Relaxed structures from a DFT study of N on C's site at the stacking fault (4,1) on (0001) in SiC (P63mc); 4H polytype

They can include metastable forms, forms that only their symmetry keeps from distorting, and reference structures, such as a clean host or a free molecule. Many lattices were held, and may come from another functional. Learned potentials proposed many of the starting structures, and made any amorphous part.

A periodic cell with the fault and a point defect at one site (107 C, 1 N and 108 Si atoms, charge +1), relaxed in r2SCAN:
216
Lattice="9.2277 -5.3276 0 0 10.6552 0 0 0 22.6585" pbc="T T T"
Si 4.611 -2.662 0.005
Si 7.691 -2.662 0.005
Si 3.076 -0.021 0.009
Si 6.156 -0.001 0.006
Si 1.519 2.675 0.009
Si 4.632 2.675 0.009
Si 7.688 2.666 0.005
Si -0.001 5.325 0.005
Si 3.076 5.333 0.006
Si 6.152 5.326 0.005
Si 9.223 5.326 0.006
Si 1.54 7.993 0.005
C 4.614 -2.661 1.893
C 7.692 -2.665 1.892
C 3.076 0.013 1.88
C 6.154 -0.001 1.892
C 1.549 2.658 1.88
C 4.603 2.658 1.88
C 7.687 2.663 1.893
C 0.002 5.326 1.893
C 3.076 5.33 1.892
C 6.15 5.326 1.893
C 9.225 5.327 1.892
C 1.538 7.995 1.893
Si 6.152 -3.551 2.523
Si 9.226 -3.556 2.522
Si 4.619 -0.887 2.522
Si 7.692 -0.889 2.524
Si 3.076 1.776 2.532
Si 6.154 1.772 2.522
Si 1.541 4.444 2.522
Si 4.611 4.444 2.522
Si 7.687 4.439 2.524
Si 0 7.104 2.523
Si 3.076 7.107 2.524
Si 1.533 9.768 2.522
C 6.152 -3.552 4.404
C 1.54 -0.887 4.402
C 4.612 -0.887 4.401
C 7.69 -0.888 4.404
C 0.003 1.777 4.402
C 3.076 1.776 4.405
C 6.15 1.777 4.402
C 1.539 4.437 4.402
C 4.614 4.437 4.402
C 7.69 4.44 4.404
C 0 7.103 4.403
C 3.076 7.103 4.404
Si 7.69 -4.44 5.039
Si 3.076 -1.777 5.04
Si 6.152 -1.776 5.039
Si 1.538 0.887 5.042
Si 4.615 0.887 5.041
Si 7.69 0.888 5.039
Si 0 3.552 5.04
Si 3.076 3.552 5.041
Si 6.152 3.552 5.04
Si 1.538 6.215 5.039
Si 4.614 6.215 5.039
Si 0.001 8.879 5.039
C 7.691 -4.44 6.929
C 3.076 -1.777 6.929
C 6.151 -1.776 6.928
C 1.539 0.887 6.929
C 4.614 0.888 6.929
C 7.689 0.888 6.928
C 0 3.551 6.929
C 3.076 3.551 6.929
C 6.152 3.551 6.929
C 1.538 6.214 6.928
C 4.614 6.214 6.928
C 0.001 8.879 6.928
Si 6.152 -3.552 7.556
Si 1.538 -0.889 7.557
Si 4.614 -0.889 7.557
Si 7.689 -0.888 7.556
Si 0 1.775 7.557
Si 3.076 1.775 7.558
Si 6.152 1.776 7.557
Si 1.538 4.439 7.557
Si 4.614 4.439 7.557
Si 7.69 4.439 7.556
Si 0 7.103 7.556
Si 3.076 7.102 7.556
C 6.152 -3.552 9.442
C 1.538 -0.888 9.443
C 4.614 -0.888 9.442
C 7.69 -0.888 9.442
C 0 1.775 9.443
C 3.076 1.775 9.443
C 6.152 1.775 9.443
C 1.538 4.439 9.443
C 4.614 4.439 9.443
C 7.69 4.439 9.442
C 0 7.103 9.442
C 3.076 7.103 9.442
Si 4.614 -2.664 10.069
Si 7.69 -2.664 10.069
Si 0 -0.001 10.069
Si 3.076 -0.001 10.07
Si 6.152 -0.001 10.069
Si 1.538 2.663 10.069
Si 4.614 2.663 10.069
Si 7.69 2.663 10.069
Si 0 5.327 10.069
Si 3.076 5.327 10.069
Si 6.152 5.327 10.069
Si 1.538 7.991 10.069
C 4.614 -2.664 11.958
C 7.69 -2.664 11.958
C 0 -0.001 11.958
C 3.076 -0.001 11.959
C 6.152 -0.001 11.958
C 1.538 2.663 11.959
C 4.614 2.663 11.959
C 7.69 2.663 11.958
C 0 5.327 11.958
C 3.076 5.327 11.958
C 6.152 5.327 11.958
C 1.538 7.991 11.958
Si 7.69 -4.44 12.582
Si 3.076 -1.776 12.582
Si 6.152 -1.776 12.582
Si 1.538 0.887 12.582
Si 4.614 0.887 12.581
Si 7.69 0.887 12.582
Si 0 3.551 12.582
Si 3.076 3.551 12.582
Si 6.152 3.551 12.582
Si 1.538 6.215 12.582
Si 4.614 6.215 12.581
Si 0 8.879 12.582
C 7.69 -4.44 14.473
C 3.075 -1.776 14.474
C 6.151 -1.776 14.473
C 1.538 0.888 14.474
C 4.613 0.888 14.473
C 7.689 0.888 14.473
C 0 3.551 14.474
C 3.075 3.551 14.474
C 6.151 3.551 14.474
C 1.538 6.215 14.473
C 4.613 6.215 14.473
C 0 8.879 14.473
Si 6.151 -3.552 15.099
Si 1.537 -0.888 15.1
Si 4.613 -0.888 15.099
Si 7.689 -0.888 15.099
Si 0 1.775 15.1
Si 3.075 1.776 15.097
Si 6.151 1.775 15.099
Si 1.538 4.439 15.099
Si 4.613 4.44 15.099
Si 7.689 4.44 15.099
Si 0 7.103 15.099
Si 3.075 7.103 15.099
C 6.151 -3.551 16.996
C 1.538 -0.886 17
C 4.613 -0.886 17
C 7.689 -0.887 16.996
C 0.001 1.776 17
C 3.075 1.776 16.998
C 6.15 1.776 17
C 1.539 4.439 17
C 4.612 4.439 17
C 7.689 4.44 16.996
C -0.001 7.104 16.996
C 3.075 7.104 16.996
Si 7.689 -4.44 17.619
Si 6.152 -1.776 17.619
Si 9.226 -1.775 17.619
Si 1.539 0.889 17.619
Si 4.612 0.889 17.619
Si 7.69 0.888 17.619
Si 3.075 3.551 17.619
Si 6.152 3.553 17.619
Si 9.226 3.552 17.619
Si 1.537 6.217 17.619
Si 4.613 6.217 17.619
Si 3.075 8.879 17.619
C 7.691 -4.438 19.518
C 3.075 -1.777 19.517
C 6.151 -1.774 19.518
C 9.226 -1.775 19.517
C 1.543 0.892 19.534
C 4.608 0.892 19.534
C 7.688 0.889 19.518
C 3.075 3.546 19.534
C 6.152 3.553 19.517
C 1.538 6.215 19.518
C 4.613 6.215 19.518
C 0 8.881 19.518
Si 6.151 -3.551 20.137
Si 9.223 -3.547 20.134
Si 4.612 -0.893 20.134
Si 7.688 -0.886 20.137
Si 3.075 1.776 20.109
Si 6.156 1.78 20.134
Si 1.532 4.442 20.134
Si 4.619 4.442 20.134
Si 7.69 4.441 20.137
Si 0 7.105 20.137
Si 3.076 7.102 20.137
Si 1.539 9.762 20.134
C 6.151 -3.551 22.026
C 1.544 -0.87 22.024
C 4.608 -0.869 22.024
C 7.69 -0.888 22.026
C 0.018 1.773 22.024
N 3.075 1.776 22.025
C 6.133 1.773 22.024
C 1.55 4.426 22.024
C 4.601 4.426 22.024
C 7.689 4.44 22.026
C 0 7.104 22.026
C 3.076 7.105 22.026

A periodic cell with the fault and a point defect at one site (107 C, 1 N and 108 Si atoms, charge +1), relaxed in r2SCAN:
216
Lattice="9.2277 -5.3276 0 0 10.6552 0 0 0 22.6585" pbc="T T T"
Si 4.612 -2.662 -0.002
Si 4.617 2.665 -0.002
Si 0.001 5.325 -0.002
C 4.613 -2.663 1.894
C 7.695 -2.682 1.892
N 0.001 0 1.893
C 3.059 0.005 1.892
C 6.153 0 1.893
C 1.535 2.646 1.892
C 4.616 2.664 1.894
C 7.704 2.676 1.892
C 0.001 5.326 1.894
C 3.077 5.327 1.893
C 6.17 5.333 1.892
C 1.525 8.004 1.892
Si 6.147 -3.548 2.527
Si 1.559 -0.9 2.526
Si 4.613 -0.889 2.522
Si 7.692 -0.889 2.523
Si 0.001 1.799 2.525
Si 3.083 1.779 2.526
Si 6.153 1.777 2.523
Si 1.538 4.439 2.523
Si 4.616 4.439 2.523
Si 7.671 4.428 2.525
Si 0.001 7.097 2.526
Si 3.076 7.105 2.523
C 6.151 -3.551 4.406
C 1.526 -0.881 4.39
C 4.612 -0.886 4.403
C 7.69 -0.891 4.404
C 0.001 1.761 4.39
C 3.078 1.776 4.405
C 6.155 1.776 4.404
C 1.539 4.437 4.403
C 4.617 4.441 4.403
C 7.703 4.447 4.39
C 0.001 7.102 4.405
C 3.074 7.104 4.403
Si 7.685 -4.437 5.043
Si 3.077 -1.777 5.037
Si 6.15 -1.775 5.043
Si 1.544 0.891 5.043
Si 4.616 0.889 5.042
Si 7.691 0.885 5.042
Si 0.001 3.552 5.037
Si 3.078 3.552 5.042
Si 6.152 3.551 5.037
Si 1.538 6.213 5.042
Si 4.613 6.217 5.042
Si 0.001 8.873 5.043
C 7.69 -4.44 6.927
C 3.072 -1.774 6.924
C 6.151 -1.776 6.929
C 1.538 0.888 6.927
C 4.615 0.889 6.929
C 7.691 0.886 6.929
C 0 3.547 6.924
C 3.078 3.551 6.929
C 6.156 3.554 6.924
C 1.538 6.214 6.929
C 4.613 6.217 6.929
C 0 8.879 6.927
Si 6.151 -3.551 7.559
Si 1.537 -0.888 7.559
Si 4.613 -0.887 7.558
Si 7.69 -0.89 7.557
Si 0 1.775 7.559
Si 3.077 1.776 7.559
Si 6.154 1.776 7.557
Si 1.539 4.438 7.558
Si 4.615 4.441 7.557
Si 7.691 4.44 7.559
Si 0 7.102 7.559
Si 3.075 7.103 7.557
C 6.152 -3.552 9.442
C 1.538 -0.888 9.442
C 4.613 -0.888 9.441
C 7.69 -0.889 9.441
C 0 1.775 9.442
C 3.076 1.776 9.442
C 6.152 1.776 9.441
C 1.537 4.439 9.441
C 4.615 4.439 9.441
C 7.69 4.44 9.441
C 0 7.103 9.442
C 3.076 7.104 9.441
Si 4.614 -2.664 10.071
Si 7.69 -2.664 10.071
Si 0 0 10.072
Si 3.076 0 10.071
Si 6.152 0 10.07
Si 1.538 2.664 10.071
Si 4.614 2.664 10.071
Si 7.69 2.664 10.071
Si 0 5.327 10.071
Si 3.076 5.327 10.07
Si 6.152 5.327 10.071
Si 1.538 7.991 10.071
C 4.613 -2.664 11.957
C 7.689 -2.664 11.957
C 0 0 11.958
C 3.075 0 11.958
C 6.151 0 11.957
C 1.538 2.664 11.957
C 4.613 2.664 11.957
C 7.69 2.664 11.957
C 0 5.327 11.957
C 3.076 5.328 11.957
C 6.152 5.327 11.957
C 1.538 7.992 11.958
Si 7.689 -4.44 12.584
Si 3.076 -1.776 12.583
Si 6.151 -1.776 12.583
Si 1.537 0.888 12.584
Si 4.614 0.888 12.583
Si 7.689 0.888 12.583
Si 0 3.552 12.583
Si 3.075 3.552 12.583
Si 6.151 3.552 12.583
Si 1.538 6.216 12.583
Si 4.614 6.215 12.583
Si 0 8.879 12.584
C 7.69 -4.439 14.472
C 3.076 -1.775 14.472
C 6.152 -1.776 14.472
C 1.538 0.888 14.472
C 4.614 0.888 14.472
C 7.69 0.888 14.472
C 0 3.552 14.472
C 3.076 3.552 14.472
C 6.152 3.552 14.472
C 1.538 6.216 14.472
C 4.614 6.216 14.472
C 0 8.88 14.472
Si 6.152 -3.552 15.101
Si 1.538 -0.888 15.1
Si 4.613 -0.888 15.101
Si 7.69 -0.888 15.1
Si 0 1.776 15.1
Si 3.076 1.776 15.1
Si 6.152 1.776 15.101
Si 1.538 4.44 15.1
Si 4.614 4.44 15.1
Si 7.69 4.44 15.1
Si 0 7.104 15.101
Si 3.076 7.104 15.1
C 6.152 -3.552 16.997
C 1.538 -0.888 16.997
C 4.613 -0.888 16.997
C 7.69 -0.888 16.997
C 0 1.776 16.997
C 3.076 1.776 16.997
C 6.152 1.777 16.997
C 1.538 4.439 16.997
C 4.615 4.44 16.997
C 7.69 4.44 16.997
C 0 7.104 16.997
C 3.076 7.104 16.997
Si 7.69 -4.44 17.621
Si 3.075 -1.775 17.622
Si 6.152 -1.775 17.621
Si 1.538 0.888 17.621
Si 4.615 0.888 17.621
Si 7.69 0.888 17.621
Si 0 3.551 17.622
Si 3.077 3.552 17.621
Si 6.153 3.553 17.622
Si 1.538 6.215 17.621
Si 4.614 6.216 17.621
Si 0 8.88 17.621
C 7.69 -4.439 19.522
C 3.074 -1.774 19.524
C 6.151 -1.775 19.518
C 1.539 0.888 19.522
C 4.616 0.889 19.519
C 7.691 0.887 19.518
C 0.001 3.549 19.524
C 3.078 3.552 19.518
C 6.155 3.553 19.524
C 1.538 6.215 19.519
C 4.614 6.216 19.518
C 0.001 8.879 19.522
Si 6.15 -3.55 20.136
Si 1.536 -0.886 20.137
Si 4.614 -0.886 20.137
Si 7.689 -0.889 20.137
Si 0.001 1.773 20.137
Si 3.079 1.777 20.136
Si 6.154 1.775 20.138
Si 1.54 4.439 20.137
Si 4.615 4.441 20.137
Si 7.693 4.442 20.137
Si 0.001 7.101 20.136
Si 3.075 7.103 20.138
C 6.151 -3.551 22.029
C 1.533 -0.885 22.049
C 4.613 -0.887 22.03
C 7.69 -0.89 22.03
C 0.001 1.769 22.049
C 3.079 1.777 22.029
C 6.155 1.777 22.03
C 1.539 4.437 22.03
C 4.617 4.441 22.03
C 7.697 4.443 22.049
C 0.001 7.101 22.029
C 3.075 7.104 22.03
Si 0.001 0 22.633
Si 7.684 -2.662 22.655
Si 3.082 0.005 22.655
Si 6.153 0 22.656
Si 1.546 2.665 22.655
Si 7.693 2.657 22.655
Si 3.077 5.328 22.656
Si 6.148 5.333 22.655
Si 1.536 7.985 22.655
